Relaxed structures from a DFT study of an extra F atom in amorphous Ti35Si22N43

They can include metastable forms, forms that only their symmetry keeps from distorting, and reference structures, such as a clean host or a free molecule. Many lattices were held, and may come from another functional. Learned potentials proposed many of the starting structures, and made any amorphous part.

A cell of the glass with one added F atom (1 F, 50 N, 26 Si and 40 Ti atoms), relaxed in r2SCAN:
117
Lattice="10.9218 0.0246 -0.2011 0.0218 11.1882 -0.069 -0.2009 -0.0712 10.9122" pbc="T T T"
Ti 9.301 5.039 -0.075
Ti 9.926 9.011 -0.083
N 9.432 7.154 0.013
Si 8.105 0.589 0.117
Ti 10.315 2.132 0.236
N 0.996 9.62 0.294
N 4.64 1.04 0.42
Ti 6.984 9.519 0.378
N 6.571 7.502 0.503
Ti 4.286 10.112 0.677
Ti 3.194 6.192 0.796
Ti 6.061 5.499 0.896
N 3.451 8.288 0.92
Si 1.112 0.015 1.031
N 9.044 3.376 1.08
N 1.237 6.876 1.196
N 6.114 3.367 1.274
Si 1.768 8.495 1.363
N 3.117 3.027 1.54
Ti 6.253 1.139 1.714
Ti 8.246 7.351 1.673
Si 3.636 1.406 1.778
N 9.184 9.252 1.83
N 10.781 0.617 1.861
N 5.855 10.25 1.927
N 2.613 0.035 1.965
Si 1.426 3.163 1.95
Si 0.04 5.865 2.004
Ti 9.01 0.019 2.218
N 4.387 5.733 2.284
Ti 7.765 3.664 2.51
N 7.464 5.617 2.484
Ti 4.755 3.772 2.806
N 0.863 4.592 2.799
N 1.155 9.081 2.916
N 10.198 6.939 3.018
Si 10.402 8.705 3.001
N 7.836 1.411 3.146
N 4.684 1.6 3.163
N 6.987 8.044 3.433
Si 5.952 9.444 3.425
N 1.344 2.26 3.603
Ti 0.66 0.382 3.913
Ti 4.24 6.888 3.926
Ti 2.782 10.112 3.865
Si 7.067 6.389 3.972
N 4.379 8.886 3.958
N 9.55 3.45 4.125
N 6.407 3.539 4.151
Si 0.366 3.648 4.156
Si 8.931 1.865 4.417
Ti 6.261 1.585 4.521
N 3.641 3.954 4.54
Ti 3.229 1.936 4.613
N 9.68 8.818 4.598
Si 9.861 7.044 4.767
N 6.596 10.454 4.766
N 10.105 0.699 4.889
N 5.666 6.039 4.934
N 8.365 6.258 5.137
N 2.875 6.63 5.248
Ti 7.667 8.802 5.283
N 1.304 9.984 5.307
N 3.774 0.142 5.382
N 1.105 4.25 5.574
Ti 5.326 4.157 5.639
Si 2.699 4.913 5.622
N 7.998 1.924 5.904
Ti 4.831 9.635 5.915
Ti 8.547 4.116 6.048
N 0.181 6.875 6.104
Ti 1.742 8.092 6.052
Ti 10.447 10.13 6.08
N 5.187 2.205 6.223
F 2.098 1.963 6.282
N 5.95 8.132 6.33
Ti 2.131 -0.01 6.698
Ti 7.583 11.112 6.728
Si 4.514 0.816 6.924
Ti 9.896 1.598 6.865
Ti 7.016 6.485 6.876
Si 0.263 3.784 7.058
N 6.769 4.474 7.112
N 3.66 4.903 7.123
Ti 4.277 6.929 7.051
Si 8.565 8.546 7.512
N 5.753 10.927 7.462
Ti 6.797 2.559 7.576
Si 0.377 6.067 7.631
N 0.35 0.345 7.722
Si 3.239 9.277 7.914
Si 9.167 5.627 8.218
Si 10.7 8.549 8.344
Ti 6.036 9.009 8.281
N 5.728 6.904 8.586
Si 2.146 7.401 8.731
Si 9.376 3.308 8.781
Ti 5.655 4.835 8.843
Si 3.288 0.925 8.899
Si 8.465 1.16 8.921
Ti 1.005 2.035 8.936
Ti 2.583 4.642 8.893
N 2.847 2.639 9.238
N 5.662 2.717 9.23
Si 8.19 10.014 9.241
Ti 1.217 10.462 9.186
Ti 5.679 0.473 9.641
Ti 7.502 6.965 9.707
N 5.129 9.638 10.043
N 7.117 5.017 10.208
Ti 0.19 6.546 10.204
Ti 4.702 7.613 10.259
Si 0.505 4.099 10.425
N 4.139 5.11 10.35
N 0.716 0.836 10.496
Ti 7.214 3.019 10.593
Ti 4.358 3.04 10.68

A cell of the glass with one added F atom (1 F, 50 N, 26 Si and 40 Ti atoms), relaxed in r2SCAN:
117
Lattice="11.4651 0.0231 -0.1139 0.0274 11.0748 -0.0716 -0.1102 -0.068 10.8842" pbc="T T T"
N 1.71 0.329 0.037
Ti 4.043 6.773 -0.025
N 7.241 4.967 0.073
Si 6.601 6.615 0.141
Si 7.411 2.053 0.167
N 4.105 3.096 0.154
N 7.125 9.838 0.151
Ti 10.702 8.029 0.498
N 4.654 0.138 0.615
Ti 2.955 1.57 0.852
Ti 5.636 4.114 0.913
Ti 2.691 4.428 0.942
Si 6.363 0.079 1.029
N 3.684 8.453 1.031
Ti 0.431 10.44 1.019
Si 9.526 2.195 1.127
Ti 8.059 8.352 1.124
N 9.797 9.957 1.299
N 1.444 2.806 1.435
Ti 8.764 5.237 1.366
N 4.271 5.608 1.715
N 9.469 7.025 1.772
Ti 0.094 4.186 1.868
Ti 2.064 7.581 1.958
N 0.415 8.576 2.138
Ti 5.317 7.411 2.242
Ti 3.692 10.151 2.195
N 1.454 5.573 2.311
Si 10.005 10.95 2.726
N 6.424 0.094 2.791
N 3.184 1.089 2.752
N 9.135 1.359 2.758
N 7.163 8.313 2.833
N 5.526 3.495 2.971
N 0.23 0.153 3.057
Ti 1.31 1.816 3.204
N 8.232 4.749 3.186
Si 4.598 4.936 3.269
Ti 4.97 1.595 3.396
Ti 10.175 8.207 3.379
Ti 9.371 3.163 3.512
N 4.783 9.082 3.493
Si 6.423 9.628 3.546
N 11.307 3.446 3.61
Ti 1.194 9.571 3.743
F 11.213 6.521 3.792
Ti 7.755 6.559 3.778
Si 1.933 5.705 4.004
N 5.658 6.141 3.957
N 2.469 7.35 3.958
N 9.291 10.052 3.962
N 3.216 4.582 4.147
Ti 7.895 0.665 4.382
Ti 6.826 3.994 4.499
Si 3.54 8.475 4.596
N 2.828 10.042 4.847
N 8.035 2.54 4.917
N 9.155 7.234 5.013
N 4.327 1.44 5.228
N 6.835 10.028 5.18
N 1.621 2.338 5.308
Si 0.392 3.582 5.339
N 0.073 8.762 5.258
Ti 4.827 10.519 5.396
Ti 3.463 3.224 5.601
N 1.035 5.263 5.58
Si 5.775 6.842 5.611
Ti 8.645 9.161 5.589
Ti 11.016 7.005 5.732
N 5.474 3.682 5.925
N 4.531 8.073 5.916
Ti 2.517 0.635 6.059
N 10.658 3.312 6.414
Si 11.23 9.85 6.495
Ti 8.187 6.443 6.643
Ti 8.694 2.716 6.746
Ti 5.552 1.867 6.828
Si 5.071 5.046 6.845
N 1.024 10.962 6.936
Si 9.27 0.177 7.099
N 3.381 4.789 7.127
Si 1.875 5.568 7.157
Ti 6.898 10.322 7.236
Ti 11.339 1.573 7.342
N 8.253 4.57 7.338
N 1.875 7.232 7.502
N 8.127 8.47 7.528
N 10.099 6.615 7.567
Ti 3.821 8.216 7.785
Ti 10.209 4.669 7.929
Si 4.464 10.918 7.906
Si 3.28 2.006 8.145
N 11.166 9.028 8.111
N 0.866 4.771 8.357
N 5.709 4.901 8.438
Si 9.63 8.098 8.386
N 5.471 9.577 8.644
Si 7.347 1.368 8.673
Si 1.151 8.071 8.83
Si 1.347 3.087 8.904
Si 5.462 6.596 8.892
Ti 2.002 11.004 8.875
Si 10.755 10.829 9.035
Si 9.554 2.173 9.216
Ti 7.409 3.99 9.173
N 2.502 9.063 9.208
Ti 3.983 4.183 9.298
Ti 7.032 8.505 9.363
Ti 5.001 1.562 10.013
Si 0.844 5.483 10.024
N 9.109 8.394 10.01
N 2.599 5.436 10.203
N 0.5 7.191 10.173
Ti 4.17 9.567 10.217
Si 10.232 4.245 10.416
Ti 8.869 10.686 10.558
Ti 0.175 1.892 10.757

A cell of the glass after its guest was taken out (50 N, 26 Si and 40 Ti atoms), relaxed in r2SCAN:
116
Lattice="11.4651 0.0231 -0.1139 0.0274 11.0748 -0.0716 -0.1102 -0.068 10.8842" pbc="T T T"
N 1.732 0.309 0.042
N 7.256 4.997 0.049
Ti 4.016 6.792 -0.022
Si 6.598 6.639 0.149
Si 7.404 2.101 0.191
N 4.091 3.133 0.175
N 7.166 9.879 0.191
Ti 10.715 7.984 0.509
N 4.653 0.161 0.608
Ti 2.951 1.585 0.843
Ti 5.631 4.176 0.909
Ti 2.662 4.438 0.946
Si 6.359 0.11 1.043
N 3.663 8.473 1.033
Ti 0.458 10.387 1.002
Si 9.53 2.163 1.144
Ti 8.108 8.393 1.149
N 9.839 9.935 1.265
N 1.428 2.807 1.422
Ti 8.769 5.226 1.369
N 4.209 5.647 1.739
Ti 0.051 4.161 1.865
N 9.466 6.999 1.883
Ti 2.07 7.555 1.993
Ti 5.311 7.429 2.238
N 0.426 8.539 2.179
Ti 3.701 10.161 2.172
N 1.311 5.617 2.416
Si 10.037 10.897 2.704
N 6.392 0.133 2.809
N 3.191 1.132 2.756
N 9.165 1.302 2.775
N 7.142 8.339 2.819
N 5.532 3.534 2.987
N 0.253 0.126 3.05
Ti 1.296 1.811 3.189
N 8.215 4.725 3.169
Si 4.602 4.964 3.279
Ti 4.963 1.635 3.368
Ti 10.242 8.178 3.425
Ti 9.323 3.117 3.513
N 4.771 9.098 3.487
Si 6.405 9.659 3.538
N 11.267 3.412 3.599
Ti 7.82 6.569 3.722
Ti 1.215 9.573 3.757
N 5.674 6.177 3.944
N 9.315 9.955 3.915
Si 1.945 5.707 4.032
N 2.486 7.347 3.989
N 3.218 4.589 4.152
Ti 8.067 0.564 4.458
Ti 6.845 4.059 4.56
Si 3.554 8.485 4.604
N 7.901 2.497 4.876
N 2.836 10.049 4.873
N 9.313 7.113 4.956
N 4.416 1.43 5.215
N 6.839 10.055 5.169
N 1.631 2.36 5.302
Si 0.364 3.572 5.314
N 0.082 8.771 5.253
Ti 4.823 10.5 5.438
N 0.961 5.3 5.526
Ti 8.609 9.064 5.546
Ti 3.482 3.234 5.599
Si 5.821 6.871 5.594
N 5.448 3.704 5.949
Ti 11.1 7.037 5.881
N 4.57 8.103 5.912
Ti 2.538 0.661 6.072
N 10.645 3.296 6.396
Si 11.25 9.869 6.486
Ti 8.277 6.41 6.578
Ti 8.691 2.657 6.695
Si 5.052 5.094 6.839
Si 9.299 0.156 6.875
Ti 5.557 1.889 6.874
N 1.067 10.946 6.95
N 3.355 4.82 7.097
Si 1.843 5.571 7.148
Ti 6.937 10.305 7.25
Ti 11.324 1.55 7.314
N 8.22 4.532 7.257
N 1.756 7.236 7.437
N 8.127 8.455 7.535
N 10.074 6.601 7.633
Ti 3.855 8.283 7.782
Ti 10.167 4.631 7.916
Si 4.491 10.934 7.929
N 11.134 9.031 8.102
Si 3.289 2.013 8.158
N 0.846 4.75 8.34
N 5.693 4.946 8.43
Si 9.606 8.087 8.419
Si 7.358 1.343 8.693
N 5.485 9.598 8.683
Si 1.12 8.066 8.815
Si 1.338 3.066 8.886
Si 5.436 6.633 8.909
Ti 2.007 10.997 8.866
Si 10.71 10.817 9.001
Ti 7.372 3.992 9.142
Si 9.547 2.152 9.172
N 2.481 9.042 9.187
Ti 3.981 4.206 9.313
Ti 7.037 8.528 9.402
Ti 5.011 1.61 10.035
Si 0.827 5.464 10.016
N 9.101 8.325 10.048
N 2.581 5.445 10.198
N 0.479 7.175 10.155
Ti 4.144 9.585 10.22
Si 10.212 4.208 10.396
Ti 8.879 10.768 10.592
Ti 0.168 1.854 10.747

A cell of the glass after its guest was taken out (50 N, 26 Si and 40 Ti atoms), relaxed in r2SCAN:
116
Lattice="11.4651 0.0231 -0.1139 0.0274 11.0748 -0.0716 -0.1102 -0.068 10.8842" pbc="T T T"
N 1.7 0.388 0.022
N 7.278 4.971 0.044
Ti 4.025 6.779 -0.013
Si 6.617 6.616 0.148
Si 7.403 2.072 0.186
N 4.083 3.132 0.187
N 7.14 9.849 0.197
Ti 10.72 7.993 0.491
N 4.633 0.156 0.593
Ti 2.954 1.59 0.866
Ti 5.635 4.166 0.913
Ti 0.43 10.408 0.938
Si 6.339 0.096 1.03
Ti 2.687 4.439 0.977
N 3.672 8.467 1.029
Si 9.519 2.177 1.145
Ti 8.112 8.383 1.158
N 9.836 9.936 1.242
Ti 8.776 5.233 1.381
N 1.449 2.833 1.475
N 4.221 5.64 1.752
Ti 0.056 4.181 1.919
N 9.477 7.012 1.893
Ti 2.077 7.571 1.997
Ti 5.319 7.414 2.246
N 0.438 8.563 2.152
Ti 3.726 10.156 2.17
N 1.308 5.637 2.427
Si 10.039 10.891 2.689
N 6.369 0.122 2.793
N 3.195 1.116 2.769
N 9.162 1.295 2.766
N 7.138 8.334 2.82
N 0.252 0.147 3.017
N 5.541 3.528 2.998
Ti 1.296 1.818 3.218
N 8.226 4.734 3.185
Si 4.612 4.955 3.292
Ti 4.969 1.635 3.384
Ti 9.31 3.107 3.518
Ti 10.275 8.181 3.454
N 4.77 9.086 3.491
Si 6.397 9.656 3.531
N 11.254 3.405 3.616
Ti 7.848 6.577 3.737
Ti 1.226 9.611 3.726
N 9.326 9.934 3.9
Si 1.947 5.718 4.045
N 5.687 6.17 3.95
N 2.498 7.35 3.986
N 3.218 4.592 4.157
Ti 8.074 0.55 4.459
Ti 6.867 4.076 4.592
Si 3.553 8.488 4.612
N 7.873 2.476 4.866
N 2.841 10.052 4.882
N 9.357 7.108 4.987
N 4.409 1.428 5.227
N 0.116 8.807 5.201
N 6.828 10.061 5.159
N 1.619 2.371 5.323
Si 0.355 3.594 5.326
Ti 4.819 10.5 5.443
N 0.96 5.316 5.533
Ti 8.579 9.04 5.53
Ti 3.482 3.234 5.607
Si 5.827 6.874 5.591
N 4.58 8.105 5.914
N 5.452 3.699 5.95
Ti 11.1 7.147 6.041
Ti 2.531 0.666 6.064
N 10.63 3.297 6.393
Si 11.266 9.877 6.459
Ti 8.27 6.377 6.574
Ti 8.679 2.626 6.683
Si 5.057 5.089 6.838
Si 9.306 0.138 6.862
Ti 5.556 1.886 6.879
N 1.067 10.955 6.955
N 3.365 4.788 7.096
Si 1.864 5.554 7.126
N 8.181 4.487 7.234
Ti 6.94 10.291 7.24
Ti 11.326 1.571 7.301
N 1.865 7.21 7.438
N 8.112 8.432 7.519
N 9.99 6.509 7.687
Ti 3.849 8.257 7.779
N 11.146 8.752 7.813
Ti 10.141 4.571 7.947
Si 4.496 10.935 7.937
Si 3.279 2.012 8.165
N 0.849 4.768 8.322
N 5.688 4.942 8.431
Si 9.596 8.062 8.394
Si 7.358 1.313 8.686
N 5.478 9.59 8.676
Si 1.127 8.063 8.752
Si 1.326 3.09 8.877
Si 5.422 6.623 8.919
Ti 1.972 11.009 8.867
Ti 7.32 3.953 9.133
Si 10.694 -0.036 9.173
Si 9.546 2.182 9.204
N 2.459 9.066 9.164
Ti 3.978 4.205 9.32
Ti 7.026 8.52 9.391
Ti 5.009 1.621 10.033
Si 0.816 5.506 9.982
N 9.111 8.37 10.02
N 0.481 7.211 10.115
N 2.553 5.441 10.243
Ti 4.127 9.576 10.204
Si 10.3 4.278 10.442
Ti 8.845 10.73 10.575
Ti 0.175 1.953 10.798

A cell of the glass after its guest was taken out (50 N, 26 Si and 40 Ti atoms), relaxed in r2SCAN:
116
Lattice="11.4651 0.0231 -0.1139 0.0274 11.0748 -0.0716 -0.1102 -0.068 10.8842" pbc="T T T"
Ti 4.022 6.807 -0.05
N 1.677 0.382 0.037
N 7.247 4.962 0.038
N 4.072 3.11 0.109
Si 7.4 2.043 0.152
Si 6.612 6.614 0.156
N 7.081 9.805 0.18
Ti 10.732 8.115 0.434
N 4.641 0.157 0.63
Ti 2.694 4.362 0.76
Ti 2.943 1.563 0.879
Ti 5.611 4.184 0.896
Si 6.349 0.085 1.032
N 3.679 8.478 1.019
Ti 0.391 10.455 1.025
Si 9.514 2.268 1.088
Ti 8.144 8.406 1.167
Ti 8.766 5.22 1.33
N 9.748 9.995 1.285
N 1.468 2.882 1.512
N 4.044 5.678 1.725
N 9.546 6.997 1.77
Ti 0.045 4.233 1.945
Ti 2.119 7.598 2.044
N 0.45 8.601 2.145
Ti 5.303 7.397 2.221
Ti 3.67 10.142 2.204
N 9.116 1.437 2.673
Si 9.954 11 2.713
N 6.413 0.092 2.793
N 3.144 1.057 2.774
N 7.209 8.293 2.832
N 5.415 3.521 2.932
N 0.748 5.931 2.863
N 0.19 0.165 3.073
N 8.17 4.72 3.11
Ti 1.279 1.836 3.217
Si 4.476 4.959 3.242
Ti 10.824 7.331 3.257
Ti 4.937 1.599 3.371
Ti 9.332 3.168 3.51
N 4.807 9.085 3.48
Si 6.455 9.603 3.542
N 11.272 3.399 3.653
Ti 7.851 6.564 3.761
Ti 1.163 9.614 3.754
N 5.628 6.108 3.919
N 2.527 7.339 4.046
N 3.071 4.574 4.092
N 9.178 10.373 4.055
Si 1.849 5.761 4.192
Ti 7.773 0.685 4.382
Ti 6.763 4.009 4.43
Si 3.585 8.495 4.615
N 2.834 10.039 4.842
N 8.029 2.581 4.902
N 9.434 6.957 4.922
N 11.371 8.812 5.032
N 4.309 1.444 5.212
N 6.879 9.988 5.158
N 1.597 2.332 5.38
Si 0.356 3.561 5.376
Ti 8.953 9.068 5.413
Ti 4.873 10.537 5.389
Ti 3.466 3.209 5.571
Si 5.825 6.837 5.554
N 0.959 5.261 5.661
N 5.458 3.697 5.89
N 4.62 8.106 5.91
Ti 2.54 0.637 6.069
Ti 11.164 7.126 6.158
N 10.636 3.243 6.442
Si 11.244 9.856 6.465
Ti 8.309 6.378 6.555
Ti 8.671 2.671 6.731
Ti 5.574 1.869 6.808
Si 5.075 5.071 6.806
N 1.032 10.95 6.921
N 3.388 4.78 7.106
Si 1.877 5.526 7.196
Ti 7.003 10.258 7.151
Si 9.313 0.121 7.348
N 8.241 4.493 7.327
Ti 11.391 1.589 7.372
N 1.833 7.2 7.415
N 8.152 8.409 7.419
N 9.998 6.499 7.73
Ti 3.93 8.263 7.775
N 11.186 8.733 7.815
Si 4.529 10.954 7.91
Ti 10.183 4.57 7.999
Si 3.278 2.01 8.144
N 0.846 4.769 8.389
N 5.734 4.932 8.39
Si 9.603 8.076 8.357
N 5.502 9.585 8.588
Si 7.31 1.327 8.666
Si 1.174 8.072 8.759
Si 5.48 6.603 8.901
Ti 2.01 10.988 8.882
Si 1.377 3.129 8.97
Si 9.544 2.147 9.243
Ti 7.349 3.949 9.152
Ti 4.01 4.222 9.245
N 2.543 9.045 9.154
Si 10.841 -0.035 9.273
Ti 7.012 8.525 9.363
Ti 4.984 1.608 10.017
N 9.103 8.463 9.97
Si 0.851 5.538 10.051
N 2.621 5.489 10.09
N 0.5 7.247 10.129
Ti 4.218 9.584 10.222
Si 10.268 4.264 10.461
Ti 8.844 10.676 10.467
Ti 0.181 1.991 10.821

A cell of the glass with one added F atom (1 F, 50 N, 26 Si and 40 Ti atoms), relaxed in r2SCAN:
117
Lattice="11.0478 -0.1079 -0.0498 -0.1122 11.6351 0.0535 -0.0484 0.055 11.3222" pbc="T T T"
Si 8.095 5.776 0.008
N 3.31 6.117 0.035
N 8.764 0.742 0.218
N 3.954 10.205 0.194
Ti 5.946 3.253 0.496
N 8.192 7.461 0.465
Si 6.701 8.44 0.522
N 4.089 3.628 0.626
Si 10.817 4.689 0.759
N 5.193 1.216 0.997
Ti 3.291 1.921 1.031
N 9.089 4.823 1.109
Si 0.347 7.006 1.325
Si 3.624 5.102 1.393
Ti 9.854 8.871 1.364
Ti 9.61 0.627 1.9
Si 1.274 3.384 1.934
N 3.497 8.227 2.01
N 2.109 10.954 2.018
N 6.219 8.45 2.142
Ti 3.933 10.22 2.208
N 4.933 5.797 2.322
N 10.438 10.536 2.291
N 6.603 3.384 2.383
Ti 9.147 6.507 2.435
N 2.378 4.707 2.556
Si 4.9 7.486 2.648
Ti 1.684 8.668 2.616
Ti 5.436 1.687 2.858
N 9.83 2.273 2.914
N 8.248 -0.002 3.015
N 3.564 1.933 3.144
Ti 8.619 3.862 3.064
Si 0.791 11.37 3.095
Si 6.108 4.86 3.204
N 9.033 8.32 3.224
N 5.119 11.282 3.361
Ti 0.807 5.702 3.578
Si 0.404 1.966 3.779
Si 6.727 11.383 3.947
Ti 7.074 8.164 3.995
Ti 9.154 10.146 3.989
N 9.707 5.585 4.078
Ti 2.652 3.415 4.192
N 1.458 7.42 4.159
N 5.1 7.806 4.337
N 3.071 9.837 4.274
Ti 3.441 0.426 4.501
N 6.761 1.327 4.566
Ti 8.867 1.563 4.556
N 7.082 9.962 4.826
Si 1.499 10.202 5.038
N 8.535 3.427 5.091
Ti 7.703 5.274 5.125
Ti 9.559 7.527 5.084
Ti 3.223 7.783 5.148
Ti 4.953 9.774 5.088
N 1.175 4.334 5.275
Si 4.903 4.592 5.327
N 3.855 5.953 5.72
N 7.662 7.268 5.828
Ti 10.457 4.875 5.889
Si 0.919 7.329 5.944
N 9.618 9.515 5.896
Si 5.771 1.362 5.962
N 4.684 11.559 6.04
Ti 5.608 7.079 6.302
Si 3.883 2.692 6.401
Si 9.612 11.332 6.371
Ti 0.978 2.682 6.47
N 4.184 8.831 6.606
Ti 7.755 9.103 6.724
Si 1.311 0.031 6.836
Ti 2.375 5.416 6.862
Ti 8.45 3.028 7.084
N 6.966 1.406 7.23
N 10.459 3.364 7.186
Ti 0.066 9.312 7.202
Si 6.412 4.649 7.286
Ti 8.284 6.397 7.703
Ti 4.51 10.651 7.739
N 6.416 10.206 7.848
Si 7.557 11.526 7.761
Si -0.092 6.781 7.982
Ti 3.328 7.908 8.085
N 5.271 7.172 8.293
F 1.675 2.669 8.45
Ti 5.613 2.363 8.511
N 8.133 8.237 8.558
Si 2.101 10.23 8.649
N 5.376 4.336 8.705
N 2.922 5.929 8.669
Ti 2.771 1.085 8.952
Ti 10.246 4.377 8.98
N 4.671 0.563 9.067
Ti 6.231 8.614 9.121
N 8.236 0.178 9.26
N 8.965 2.958 9.303
Ti 7.378 4.203 9.495
N 8.774 5.737 9.721
Ti 4.768 5.952 9.793
Ti 9.488 7.793 9.88
Si -0.13 10.133 9.891
Si 8.238 1.668 10.116
Ti 1.703 6.014 10.153
N 6.639 2.346 10.258
N 0.366 4.622 10.54
N 2.469 1.106 10.826
N 5.472 7.767 10.803
N 9.44 9.727 10.828
Si 8.22 10.9 10.755
Si 1.105 8.431 10.872
Ti 5.121 11.569 10.916
N 6.522 5.068 11.12
N 6.731 10.101 11.074
Ti 3.605 8.23 11.277
Ti 2.004 10.895 11.319

A cell of the glass after its guest was taken out (50 N, 26 Si and 40 Ti atoms), relaxed in r2SCAN:
116
Lattice="11.0478 -0.1079 -0.0498 -0.1122 11.6351 0.0535 -0.0484 0.055 11.3222" pbc="T T T"
Si 8.1 5.771 0.007
N 3.321 6.123 0.03
N 8.765 0.738 0.213
N 3.965 10.221 0.202
Ti 5.947 3.251 0.51
N 8.2 7.455 0.468
Si 6.709 8.433 0.522
N 4.093 3.636 0.63
Si 10.828 4.682 0.721
N 5.185 1.226 1.014
Ti 3.285 1.922 1.004
N 9.1 4.812 1.098
Si 0.344 6.989 1.323
Si 3.629 5.112 1.395
Ti 9.858 8.867 1.365
Ti 9.585 0.616 1.904
Si 1.299 3.402 1.899
N 3.497 8.242 2.01
N 2.095 10.967 2.003
N 6.224 8.444 2.14
Ti 3.92 10.239 2.212
N 4.928 5.802 2.339
N 10.424 10.535 2.303
N 6.595 3.399 2.396
Ti 9.143 6.503 2.439
N 2.378 4.723 2.558
Si 4.897 7.494 2.647
Ti 1.671 8.686 2.598
Ti 5.407 1.705 2.886
N 9.804 2.271 2.9
N 8.225 0.005 3.022
Ti 8.601 3.867 3.055
Si 0.783 11.377 3.085
N 3.536 1.945 3.153
Si 6.105 4.875 3.228
N 9.032 8.319 3.227
N 5.107 11.3 3.37
Ti 0.807 5.723 3.602
Si 0.396 2.006 3.675
Ti 7.077 8.165 3.995
Ti 9.13 10.146 4
Si 6.709 11.401 3.967
N 9.715 5.595 4.089
Ti 2.68 3.448 4.194
N 1.433 7.453 4.167
N 5.101 7.814 4.336
N 3.054 9.859 4.281
Ti 3.421 0.457 4.543
N 6.739 1.349 4.589
Ti 8.845 1.577 4.562
N 7.077 9.965 4.827
N 8.544 3.436 5.1
Ti 7.714 5.276 5.123
Ti 9.58 7.528 5.088
Ti 3.224 7.785 5.136
Ti 4.938 9.786 5.074
Si 1.496 10.25 5.061
N 1.169 4.332 5.253
Si 4.864 4.539 5.372
N 3.845 5.941 5.693
N 7.67 7.274 5.826
Ti 10.465 4.884 5.905
N 9.637 9.544 5.901
Si 5.731 1.385 5.986
Si 0.937 7.335 5.968
N 4.702 11.55 6.05
Ti 0.848 2.565 6.245
Ti 5.609 7.063 6.285
Si 9.628 11.38 6.364
Si 3.678 2.629 6.536
N 4.193 8.822 6.596
Ti 7.774 9.107 6.721
Ti 2.371 5.37 6.832
Si 1.372 0.068 6.921
Ti 8.488 2.999 7.09
N 6.953 1.413 7.237
N 10.53 3.333 7.218
Ti 0.08 9.328 7.208
Si 6.406 4.636 7.284
Ti 8.281 6.4 7.705
Ti 4.523 10.611 7.728
N 6.435 10.194 7.839
Si 7.555 11.534 7.754
Si -0.1 6.791 7.985
Ti 3.325 7.88 8.061
N 5.282 7.152 8.278
Ti 5.611 2.363 8.525
N 2.911 5.904 8.648
N 8.14 8.232 8.56
N 5.384 4.326 8.708
Si 2.143 10.184 8.684
Ti 2.876 1.032 8.935
Ti 10.251 4.372 8.962
N 4.726 0.497 9.097
Ti 6.242 8.594 9.11
N 8.233 0.176 9.257
N 8.961 2.953 9.29
Ti 7.381 4.202 9.497
N 8.775 5.735 9.718
Ti 4.782 5.953 9.802
Ti 9.505 7.786 9.884
Si -0.117 10.13 9.886
Si 8.237 1.665 10.112
Ti 1.713 6.02 10.146
N 6.642 2.348 10.267
N 0.392 4.596 10.501
Si 8.231 10.896 10.748
N 2.446 1.149 10.782
N 5.48 7.766 10.795
N 9.452 9.728 10.827
Si 1.107 8.439 10.901
Ti 5.169 11.558 10.949
N 6.523 5.07 11.12
N 6.747 10.095 11.084
Ti 3.603 8.243 11.271
Ti 2.009 10.915 11.303
